Relaxed structures from a DFT study of randomly placed Si atoms on Ta sites in TaN (P-6m2); 11.8 per 100 lattice sites, or 24% of the Ta sites

They can include metastable forms, forms that only their symmetry keeps from distorting, and reference structures, such as a clean host or a free molecule. Many lattices were held, and may come from another functional. Learned potentials proposed many of the starting structures, and made any amorphous part.

A periodic cell (102 N, 24 Si and 78 Ta atoms), relaxed in PBEsol with the lattice free:
204
Lattice="8.7661 0.0374 -8.805 5.806 10.0214 5.7885 7.2073 -7.5194 8.7392" pbc="T T T"
Ta 8.723 0.124 -5.892
Si 10.226 2.436 -5.451
N 11.575 -1.618 -4.55
N 8.736 -1.611 -4.426
N 7.302 0.878 -4.361
N 10.199 0.884 -4.388
N 8.788 3.339 -4.411
N 11.584 3.298 -4.369
Si 9.054 4.825 -3.428
Ta 11.658 -0.026 -3.08
Ta 11.648 5.054 -3.062
Si 13.363 -2.619 -2.958
Ta 10.258 -2.47 -2.964
Ta 13.11 2.54 -3.01
Ta 13.107 7.558 -2.962
Ta 5.888 0.015 -2.919
Ta 8.776 0.027 -2.931
Ta 10.242 2.549 -2.852
Ta 2.96 -0.031 -2.814
Ta 7.298 2.512 -2.839
N 13.124 0.799 -1.901
N 8.642 3.745 -1.871
N 14.494 -1.714 -1.68
N 11.715 3.425 -1.662
N 10.278 0.808 -1.586
N 14.594 3.391 -1.599
N 13.114 -4.118 -1.512
N 5.999 -1.571 -1.52
N 11.593 -1.574 -1.489
N 4.44 0.849 -1.48
N 7.322 0.849 -1.486
N 13.063 5.886 -1.524
N 10.136 5.985 -1.546
N 11.562 8.384 -1.492
N 14.532 8.396 -1.52
N 8.78 -1.605 -1.449
N 5.799 3.346 -1.402
Si 8.646 5.237 -0.905
Si 11.43 -0.015 -0.384
Ta 13.086 -2.365 -0.155
Ta 16.026 -2.373 -0.194
Ta 13.956 0.426 -0.157
Ta 11.556 4.955 -0.229
Ta 11.648 -4.938 -0.082
Ta 14.526 -4.926 -0.052
Ta 15.951 2.516 -0.07
Ta 14.499 5.002 -0.08
Ta 13.056 7.564 -0.069
Ta 15.966 7.555 -0.08
Ta 15.941 -7.478 -0.038
Ta 7.312 -2.422 0.021
Ta 10.222 -2.403 -0.021
Ta 5.837 0.037 -0.045
Ta 8.833 0.149 0.021
Ta 4.272 2.483 0.026
Si 2.58 0.219 0.062
Si 6.793 2.498 0.058
Si 9.094 2.992 0.119
Ta 10.025 7.631 0.077
Si 12.983 2.796 0.219
N 14.643 -1.381 0.948
N 5.497 -1.741 1.093
N 13.042 -4.075 1.217
N 15.898 -3.939 1.187
N 14.507 -6.679 1.333
N 8.81 -1.581 1.331
N 13.049 5.866 1.321
N 10.208 -4.158 1.437
N 1.428 0.794 1.431
N 15.978 0.929 1.412
N 2.923 3.435 1.373
N 17.443 3.354 1.383
Si 8.699 5.173 1.358
N 10.303 5.915 1.45
N 15.977 5.866 1.381
N 11.67 8.39 1.42
N 7.331 -4.042 1.492
N 11.726 -1.697 1.531
N 4.4 0.836 1.52
N 7.267 0.825 1.514
N 5.796 3.35 1.502
N 11.704 3.391 1.511
N 14.518 3.391 1.494
N 17.446 -1.859 1.605
N 2.883 -1.757 1.604
N 7.121 5.801 1.648
N 10.199 0.826 1.703
N 8.864 8.237 1.76
N 13.29 0.722 1.869
N 8.797 3.499 1.864
Si 14.787 -0.11 2.24
Si 11.718 5.062 2.247
Si 12.928 -2.756 2.517
Ta 15.656 -2.484 2.745
Ta 17.454 -0.047 2.787
Ta 18.906 2.539 2.845
Ta 16.001 2.567 2.849
Ta 17.479 5.079 2.817
Ta 13.05 -7.478 2.869
Ta 8.794 -5.043 2.916
Ta 11.685 -5.012 2.856
Si 7.498 -2.746 2.916
Ta 10.25 -2.531 2.892
Ta 5.81 -0.128 2.868
Ta 2.88 0.003 2.875
Ta 8.739 -0.042 2.923
Ta 4.296 2.511 2.909
Ta 14.551 5.058 2.891
Ta 13.151 7.567 2.862
Ta 4.309 -2.527 2.98
Ta 11.684 -0.03 2.986
Ta 7.287 2.497 2.974
Ta 10.215 2.506 3.004
Ta 13.115 2.504 3.004
Ta 5.749 5.015 2.994
Ta 7.279 7.495 2.952
Ta 10.299 7.519 3.072
Si 14.394 -5.033 3.28
N 10.276 -4.186 4.223
N 7.187 -4.117 4.153
N 16.09 0.901 4.172
N 17.317 -1.62 4.3
N 4.369 0.799 4.279
N 7.25 0.78 4.335
N 18.865 0.857 4.293
N 17.443 3.399 4.284
N 20.35 3.391 4.271
N 16.004 5.902 4.299
N 8.756 8.298 4.327
N 11.612 -6.693 4.41
N 8.746 -1.734 4.359
N 10.185 0.794 4.422
N 5.801 3.322 4.359
N 14.539 3.383 4.386
Si 11.656 5.061 4.408
N 13.203 5.949 4.432
N 5.816 8.376 4.382
N 13.104 -4.242 4.522
N 5.644 -1.73 4.464
N 11.629 -1.663 4.452
N 13.116 0.813 4.532
N 8.768 3.242 4.505
N 4.394 5.878 4.483
N 7.215 5.899 4.483
N 11.653 3.281 4.551
N 14.8 -1.828 4.788
Si 14.679 -0.037 4.804
N 10.372 6.143 4.825
Ta 7.251 -2.607 5.723
Ta 5.812 -0.072 5.733
Ta 17.413 0.071 5.698
Ta 18.876 2.553 5.741
Ta 5.85 -5.017 5.787
Ta 11.578 -5.035 5.837
Ta 10.145 -2.599 5.763
Ta 8.694 -0.081 5.793
Ta 7.262 2.483 5.83
Ta 16.007 2.547 5.762
Ta 5.815 5.033 5.847
Ta 8.685 5.013 5.804
Ta 14.541 5.069 5.837
Ta 7.312 7.57 5.837
Ta 13.062 -2.525 5.868
Ta 11.597 -0.053 5.916
Ta 10.166 2.449 5.909
Ta 13.035 2.48 5.915
Si 8.699 -5.048 6.249
Si 9.922 7.259 6.174
N 15.369 0.539 6.325
N 8.679 -1.83 7.062
N 17.478 3.415 7.1
N 11.542 -1.79 7.183
N 10.063 0.782 7.217
N 14.464 3.37 7.192
N 7.233 -4.185 7.318
N 7.213 0.797 7.271
N 8.691 3.315 7.297
N 7.228 5.831 7.284
N 8.673 -6.66 7.366
N 10.095 -4.196 7.364
N 14.27 -1.65 7.421
N 13.015 0.837 7.403
N 11.605 3.199 7.388
N 10.033 5.858 7.39
Si 14.63 0.061 7.799
Si 8.688 0.302 8.501
Ta 11.607 4.973 8.586
Ta 10.072 -2.411 8.675
Ta 8.669 4.971 8.74
Ta 12.896 -2.366 8.82
Ta 10.173 2.401 8.775
Ta 13.104 2.491 8.774
Ta 8.633 -4.931 8.858
Si 11.976 0.232 8.944
Si 16.071 2.613 9.028
N 14.628 3.151 10.048
N 10.175 5.775 10.087
N 11.628 3.334 10.16
N 11.477 -1.749 10.331
N 10.141 0.844 10.346
N 13.014 0.852 10.343
Si 10.147 -2.555 11.267
Ta 11.543 -0.024 11.707
Ta 13.075 2.531 11.655

A periodic cell (102 N, 24 Si and 78 Ta atoms), relaxed in PBEsol with the lattice free:
204
Lattice="5.7838 -10.0406 2.94 5.8116 0.0202 -11.7471 10.1261 7.5209 5.8377" pbc="T T T"
N 7.178 0.855 -10.469
Si 7.392 -2.589 -9.388
Si 5.769 0.219 -9.269
Ta 8.626 -4.945 -8.865
Ta 10.025 -2.406 -8.887
Ta 10.099 -7.477 -8.845
Si 8.758 0.046 -8.16
Si 10.089 2.526 -8.131
N 11.472 -1.612 -7.63
N 12.937 0.859 -7.511
N 8.684 -6.673 -7.388
N 11.572 -6.665 -7.376
N 10.114 -4.123 -7.415
N 12.987 -4.145 -7.361
N 11.469 3.354 -7.304
N 7.229 -4.204 -7.194
N 7.314 0.802 -7.165
N 10.11 0.913 -7.189
N 5.724 -1.712 -7.051
N 8.736 -1.549 -7.133
Si 12.925 2.448 -6.844
Si 13.099 -2.736 -6.16
Ta 8.726 -5.018 -5.969
Ta 13.067 -7.665 -5.876
Ta 10.169 -7.531 -5.898
Ta 11.609 -5.017 -5.902
Ta 14.495 -5.042 -5.906
Ta 7.26 -2.507 -5.868
Ta 15.855 -2.529 -5.86
Ta 10.239 -2.438 -5.897
Ta 5.72 0.019 -5.883
Ta 7.225 2.497 -5.874
Ta 14.411 5.007 -5.94
Ta 15.828 2.46 -5.786
Ta 14.209 -0.029 -5.693
Ta 10.175 2.512 -5.708
Ta 8.725 0.008 -5.594
Si 11.451 -0.217 -5.496
N 15.907 5.849 -4.809
N 17.411 3.388 -4.67
N 8.76 -6.649 -4.604
Si 13.085 2.594 -4.603
N 7.296 -4.22 -4.462
N 10.174 -4.182 -4.538
N 7.131 0.897 -4.464
N 18.761 0.865 -4.459
N 8.674 3.327 -4.488
N 11.596 -6.723 -4.444
N 14.483 -6.715 -4.357
N 15.928 -4.204 -4.445
N 18.763 -4.174 -4.41
N 8.717 -1.79 -4.437
N 5.797 -1.689 -4.402
N 17.335 -1.656 -4.437
N 15.828 0.741 -4.437
N 4.28 0.844 -4.415
N 10.373 0.886 -4.399
N 13.041 5.892 -4.441
N 10.007 -9.135 -4.262
N 13.019 -4.241 -4.35
N 14.464 -1.613 -4.265
N 11.561 3.451 -4.3
N 14.562 3.49 -4.336
N 11.466 -1.595 -4.169
N 13.117 0.961 -3.994
Si 8.699 -5.115 -3.382
Ta 11.532 -5.021 -2.965
Ta 7.281 -2.556 -2.979
Ta 4.346 -2.508 -2.968
Ta 12.99 -2.497 -2.955
Ta 15.916 -2.492 -2.969
Ta 18.785 -2.488 -2.996
Ta 5.783 0.003 -3.026
Ta 17.307 0.077 -2.961
Si 3.045 0.23 -3.025
Ta 7.237 2.574 -3.012
Ta 10.081 2.574 -2.983
Ta 11.571 5.039 -2.955
Ta 14.978 5.261 -2.968
Ta 10.006 -7.472 -2.915
Ta 5.932 -5.086 -2.917
Ta 14.455 -5.016 -2.937
Ta 17.361 -5 -2.943
Ta 10.097 -2.601 -2.95
Ta 11.586 0.05 -2.835
Ta 14.499 0.041 -2.825
Si 16.117 2.889 -2.649
Si 7.358 -7.584 -2.425
N 10.02 0.91 -1.771
N 15.967 -4.164 -1.597
N 12.981 -4.147 -1.602
N 8.701 -1.756 -1.562
N 20.266 -1.647 -1.619
N 4.288 0.71 -1.609
N 7.127 0.905 -1.616
N 11.532 3.317 -1.56
N 14.662 3.338 -1.581
N 11.53 -6.672 -1.484
N 4.354 -4.225 -1.517
N 2.875 -1.759 -1.495
N 5.806 -1.687 -1.549
N 11.534 -1.702 -1.543
N 14.455 -1.666 -1.474
N 17.386 -1.66 -1.524
Si 8.607 -0.011 -1.501
N 8.669 3.303 -1.47
N 13.036 5.82 -1.522
N 5.832 -6.719 -1.38
N 7.194 -4.132 -1.392
N 10.202 -4.1 -1.363
N 15.916 0.78 -1.365
N 8.694 -6.744 -1.252
N 13.043 0.893 -1.349
N 7.414 -9.216 -1.209
Si 13.116 2.672 -1.051
Ta 8.704 -4.96 -0.075
Ta 11.644 -4.96 -0.061
Ta 15.91 -2.579 -0.124
Ta 4.303 -2.535 -0.08
Ta 2.874 -0.04 -0.101
Ta 5.751 -0.016 -0.136
Ta 10.136 2.317 -0.108
Ta 7.146 2.53 -0.113
Ta 8.699 4.993 -0.051
Ta 5.766 -5 -0.014
Ta 7.228 -2.48 -0.04
Ta 13.018 -2.47 -0.022
Ta 18.855 -2.538 -0.042
Ta 10.197 -2.437 -0.004
Ta 17.387 -0.04 -0.008
Ta 15.931 2.467 0.042
Ta 11.569 4.923 -0.029
Ta 14.441 4.921 0
Ta 7.267 -7.502 0.127
Ta 10.135 -7.496 0.116
Ta 14.511 -0.027 0.05
Si 14.449 -4.98 0.182
Si 11.969 0.266 0.201
Si 8.458 -0.003 0.723
N 8.671 3.215 1.044
N 4.356 0.781 1.127
N 17.365 -1.793 1.23
N 2.805 -1.735 1.22
N 5.724 3.43 1.184
N 11.66 -6.598 1.327
N 10.21 -4.105 1.303
N 12.972 5.764 1.325
N 4.292 -4.168 1.429
N 15.935 -4.201 1.437
N 7.195 -4.134 1.382
N 14.536 -1.735 1.395
N 5.724 -1.635 1.406
N 7.073 0.84 1.403
N 15.926 0.811 1.406
Si 4.319 2.465 1.438
N 7.208 -9.129 1.533
N 5.735 -6.653 1.489
N 8.642 -6.537 1.458
N 13.044 -4.162 1.501
N 11.48 3.22 1.53
N 10.109 5.737 1.502
N 11.578 -1.718 1.599
N 8.701 -1.632 1.556
N 13.123 0.709 1.601
N 14.621 3.336 1.569
N 10.638 0.724 2.45
Si 16.005 -2.581 2.464
Si 8.355 -5.024 2.581
Ta 11.545 -5.019 2.834
Ta 13.177 2.459 2.805
Si 8.414 3.223 2.809
Ta 11.602 4.997 2.823
Si 8.781 5.46 2.806
Ta 7.207 -7.467 2.932
Ta 5.725 -4.981 2.911
Ta 13.082 -2.563 2.943
Ta 7.153 -2.455 2.884
Ta 18.687 -2.489 2.91
Si 12.008 -0.259 2.856
Ta 14.641 -0.124 2.942
Ta 5.674 0.069 2.866
Si 10.51 2.405 2.851
Ta 10.072 -2.654 2.963
Ta 8.707 0.105 3.207
N 11.528 3.194 4.205
N 10.074 5.821 4.238
N 13.002 -4.216 4.313
N 12.998 0.77 4.307
N 8.579 -6.735 4.415
N 8.604 -1.697 4.373
N 11.499 -1.666 4.371
N 10.204 -4.2 4.532
N 14.427 -1.666 4.493
N 8.602 3.292 4.654
N 9.818 0.746 4.789
Ta 11.531 4.957 5.63
Ta 12.98 2.46 5.746
Ta 11.609 -5.129 5.818
Ta 12.97 -2.522 5.841
Ta 15.942 -2.47 5.79
Ta 14.423 -0.003 5.838
Ta 11.44 -0.027 5.858
N 14.416 -1.656 7.259
Ta 15.88 -2.509 8.638

A periodic cell (102 N, 24 Si and 78 Ta atoms), relaxed in PBEsol with the lattice free:
204
Lattice="-7.2256 7.505 5.9073 -10.1315 -7.494 -2.9865 1.4679 -7.4571 11.7811" pbc="T T T"
Si -10.12 -7.398 -1.527
N -8.575 -6.563 -1.522
Ta -11.652 -5.036 0.001
Ta -5.794 -4.916 0.005
Ta -4.331 -2.422 -0.009
Ta -8.691 -4.951 0.093
Si -7.299 -2.539 0.375
Si -10.079 -7.431 0.643
Si -13.034 -2.503 1.197
N -10.268 -4.103 1.406
N -4.426 0.834 1.358
N -1.546 0.867 1.447
N -10.037 -9.08 1.497
N -8.652 -6.733 1.466
N -5.817 -6.669 1.482
N -7.169 -4.055 1.458
N -4.333 -4.111 1.466
N -8.65 -1.751 1.487
N -14.502 -1.653 1.55
N -2.776 -1.657 1.466
N -11.433 -6.616 1.578
N -13.017 -4.226 1.6
N -11.533 -1.622 1.57
N -5.741 -1.602 1.575
Si -3.055 0.042 2.085
Si -8.691 -10.022 2.392
Si -1.607 -2.686 2.593
Ta -14.489 0.073 2.839
Ta -7.237 -7.644 2.922
Ta -11.559 -4.968 2.933
Ta -5.793 -4.952 2.881
Ta -2.904 -4.994 2.925
Ta -10.052 -7.545 3.034
Ta -10.075 -2.437 2.952
Ta -7.203 -2.382 2.983
Ta -4.272 -2.413 2.958
Ta -11.471 0.011 3.04
Ta -5.794 0.139 2.978
Si -8.54 0.08 3.425
Si -4.398 2.411 3.46
N -11.572 -6.669 4.318
N -8.635 -6.731 4.337
N -5.893 -6.605 4.254
N -10.176 -4.103 4.296
N -7.147 -4.086 4.31
N -10.171 -9.165 4.392
Si -8.645 -4.976 4.439
N -4.351 -4.153 4.37
N -1.447 -4.236 4.433
N -5.761 -1.616 4.431
N -14.585 -1.547 4.4
N -12.99 0.845 4.446
N -7.167 -9.161 4.525
N -12.983 -4.254 4.474
N -2.917 -1.687 4.465
N -11.453 -1.613 4.497
N -8.646 -1.638 4.524
N -11.543 3.382 4.465
N -8.712 3.37 4.521
N -8.664 -11.694 4.62
N -7.24 0.786 4.627
N -10.089 0.852 4.556
N -4.416 0.922 4.582
N -5.654 3.35 4.613
Ta -13.03 -2.483 5.719
Ta -1.417 -2.505 5.653
Ta -16.062 -2.386 5.717
Ta -2.874 0.005 5.721
Ta -10.143 -7.511 5.774
Ta -5.759 -5.022 5.837
Ta -2.911 -5.026 5.829
Ta -8.642 5.075 5.762
Ta -8.66 -9.966 5.885
Ta -5.767 -9.935 5.936
Ta -7.19 -7.466 5.889
Ta -14.468 -4.968 5.897
Ta -11.58 -5.009 5.908
Ta -10.091 -2.52 5.911
Ta -7.219 -2.522 5.92
Ta -4.328 -2.498 5.856
Ta -14.467 0.023 5.868
Ta -11.567 0.003 5.939
Ta -5.793 0.004 5.946
Ta -10.127 2.542 5.917
Ta -7.225 2.528 5.888
Ta -5.722 5.035 5.864
Ta -8.664 -0.007 6.018
Ta -4.295 2.522 6.041
Si -4.37 -7.426 6.229
Si -8.676 -4.932 6.599
N -7.189 5.917 6.998
N -13.001 -4.08 7.09
Si -11.515 -9.974 7.24
N -8.725 -6.608 7.205
N -1.443 -4.13 7.24
N -14.477 -1.705 7.217
N -2.854 -1.654 7.16
N -7.252 -9.155 7.31
N -11.411 -6.721 7.291
N -5.711 -6.61 7.297
N -4.336 -4.14 7.345
N -4.325 0.806 7.337
N -8.69 3.391 7.275
N -8.723 -11.592 7.429
N -10.06 -8.997 7.413
N -2.913 -6.626 7.357
N -10.06 -4.184 7.381
N -11.576 -1.727 7.372
N -8.673 -1.702 7.419
N -5.773 -1.676 7.402
N -10.134 0.838 7.42
N -7.214 0.855 7.417
N -5.789 3.375 7.363
N -4.338 -9.134 7.46
N -7.243 -4.202 7.463
Si -12.994 -7.373 7.762
Si -1.456 -2.495 8.072
Si -2.939 0.052 8.248
Si -10.004 -7.31 8.36
Ta -1.428 -7.462 8.687
Ta -10.164 -12.516 8.806
Ta -4.364 -7.463 8.841
Ta -5.793 -5.009 8.826
Ta -2.893 -4.949 8.791
Ta -13.057 -2.742 8.795
Ta -10.159 -2.59 8.849
Ta -4.271 -2.448 8.835
Ta -7.245 2.55 8.813
Ta -7.251 -12.407 8.894
Ta -5.813 -9.9 8.906
Ta -8.716 -9.846 8.871
Ta -0.007 -4.976 8.863
Ta -7.218 -2.512 8.871
Ta -11.594 -0.05 8.864
Ta -8.673 0.005 8.865
Ta -5.753 0.005 8.868
Ta -8.682 -5.152 9.056
Si -7.169 -7.475 9.346
Si -14.702 -4.889 9.33
Si -11.521 -5.023 9.445
Si -13.025 -7.418 10.033
N -5.868 3.461 10.101
N -4.249 -9.089 10.213
N -0.095 -6.652 10.179
N -2.891 -6.623 10.19
N -11.597 -1.805 10.165
N -10.092 0.857 10.209
N -5.788 -11.606 10.3
N -13.051 -9.159 10.327
N -7.313 -9.047 10.294
N -7.222 -4.149 10.34
N -4.305 -4.121 10.271
N -8.68 -1.673 10.315
N -5.748 -1.633 10.326
N -7.194 0.869 10.325
N -4.383 0.874 10.304
N -8.709 -11.62 10.351
N -10.088 -9.085 10.396
N -5.78 -6.653 10.374
N -1.459 -4.219 10.357
N -14.51 -6.576 10.464
N -10.14 -4.202 10.47
N -2.889 -1.664 10.492
N -11.63 -6.554 10.649
N -8.61 -6.621 10.645
N -12.977 -4.174 10.61
Si -11.536 -10.011 10.685
Si -1.514 -7.353 11.186
Ta -5.73 -4.948 11.707
Ta -8.69 0.037 11.748
Ta -8.668 -9.952 11.801
Ta -4.321 -7.51 11.75
Ta -2.868 -4.999 11.785
Ta -10.148 -2.436 11.802
Ta -7.203 -2.444 11.786
Ta -4.314 -2.424 11.807
Ta -5.743 0.104 11.828
Ta -7.172 2.577 11.764
Ta -10.121 -7.439 11.88
Ta -8.659 -4.963 11.905
Ta -7.184 -7.485 11.955
Ta -14.467 -4.988 11.979
Ta -11.562 -4.974 12.036
N -5.668 -6.573 13.131
N -1.373 -4.15 13.093
N -4.331 -4.091 13.086
N -7.155 -4.136 13.219
N -8.652 -1.64 13.215
N -7.201 0.892 13.24
N -8.683 -6.602 13.273
N -5.722 -1.6 13.285
N -14.496 -6.543 13.419
N -13.014 -4.087 13.389
N -10.073 -4.099 13.357
N -11.418 -6.607 13.471
Si -5.659 -4.947 14.266
Ta -7.138 -2.509 14.702
Ta -10.082 -2.445 14.743
Ta -8.539 -4.999 14.792
Ta -11.518 -4.934 14.835
Ta -4.232 -2.618 14.754
Ta -5.745 0.021 14.885
N -5.683 -1.762 16.065
N -8.615 -1.577 16.103
